Relaxed crystal structures

Pb2CoTaO6 (C2/m), relaxed in r2SCAN+U:
{"group": "C2/m", "cell": {"a": 9.609, "b": 5.708, "c": 5.753, "beta": 126.52}, "sites": [["Pb", "4i", 0.2493, 0, 0.7368], ["Co", "2a", 0, 0, 0], ["Ta", "2d", 0, 0.5, 0.5], ["O", "4i", 0.244, 0, 0.1964], ["O", "8j", 0.0301, 0.2549, 0.2879]]}

Pb2CoTaO6 (Fm-3m), no spin, relaxed in r2SCAN+U:
{"group": "Fm-3m", "cell": {"a": 7.831}, "sites": [["Pb", "8c", 0.25, 0.25, 0.25], ["Co", "4a", 0, 0, 0], ["Ta", "4b", 0.5, 0.5, 0.5], ["O", "24e", 0.2465, 0, 0]]}

CsK2CoO4 (I-42m), relaxed in r2SCAN+U:
{"group": "I-42m", "cell": {"a": 6.431, "c": 7.531}, "sites": [["Cs", "2b", 0, 0, 0.5], ["K", "4d", 0, 0.5, 0.25], ["Co", "2a", 0, 0, 0], ["O", "8i", 0.1694, 0.1694, 0.1058]]}

Sr2BiCoO6 (P-1), relaxed in r2SCAN+U:
{"group": "P-1", "cell": {"a": 5.621, "b": 5.666, "c": 5.727, "alpha": 119.15, "beta": 91.27, "gamma": 118.61}, "sites": [["Sr", "2i", 0.2447, 0.4887, 0.7397], ["Bi", "1a", 0, 0, 0], ["Co", "1f", 0.5, 0, 0.5], ["O", "2i", 0.2164, 0.5021, 0.2971], ["O", "2i", 0.2221, 0.9926, 0.2996], ["O", "2i", 0.3252, 0.0758, 0.8212]]}

Sr2CoSbO6 (I4/mmm), relaxed in r2SCAN+U:
{"group": "I4/mmm", "cell": {"a": 5.66, "c": 7.742}, "sites": [["Sr", "4d", 0, 0.5, 0.25], ["Co", "2a", 0, 0, 0], ["Sb", "2b", 0, 0, 0.5], ["O", "4e", 0, 0, 0.2435], ["O", "8h", 0.2551, 0.2551, 0]]}

Ca2CoTaO6 (R-3), relaxed in r2SCAN+U:
{"group": "R-3", "cell": {"a": 5.414, "c": 13.073}, "sites": [["Ca", "6c", 0, 0, 0.2471], ["Co", "3a", 0, 0, 0], ["Ta", "3b", 0, 0, 0.5], ["O", "18f", 0.2309, 0.3274, 0.0823]]}

Ca2CoNbO6 (R-3), relaxed in r2SCAN+U:
{"group": "R-3", "cell": {"a": 5.413, "c": 13.068}, "sites": [["Ca", "6c", 0, 0, 0.2471], ["Co", "3a", 0, 0, 0], ["Nb", "3b", 0, 0, 0.5], ["O", "18f", 0.0063, 0.4366, 0.7489]]}

Ca2CoPaO6 (R-3), relaxed in r2SCAN+U:
{"group": "R-3", "cell": {"a": 5.678, "c": 13.368}, "sites": [["Ca", "6c", 0, 0, 0.2318], ["Co", "3a", 0, 0, 0], ["Pa", "3b", 0, 0, 0.5], ["O", "18f", 0.0269, 0.4261, 0.7492]]}

Ca2CoTaO6 (C2/m), no spin, relaxed in r2SCAN+U:
{"group": "I2/m", "cell": {"a": 5.416, "b": 5.39, "c": 7.579, "beta": 89.57}, "sites": [["Ca", "4i", 0.5114, 0, 0.252], ["Co", "2a", 0, 0, 0], ["Ta", "2c", 0, 0, 0.5], ["O", "4i", 0.081, 0, 0.2461], ["O", "8j", 0.2459, 0.2463, 0.9564]]}
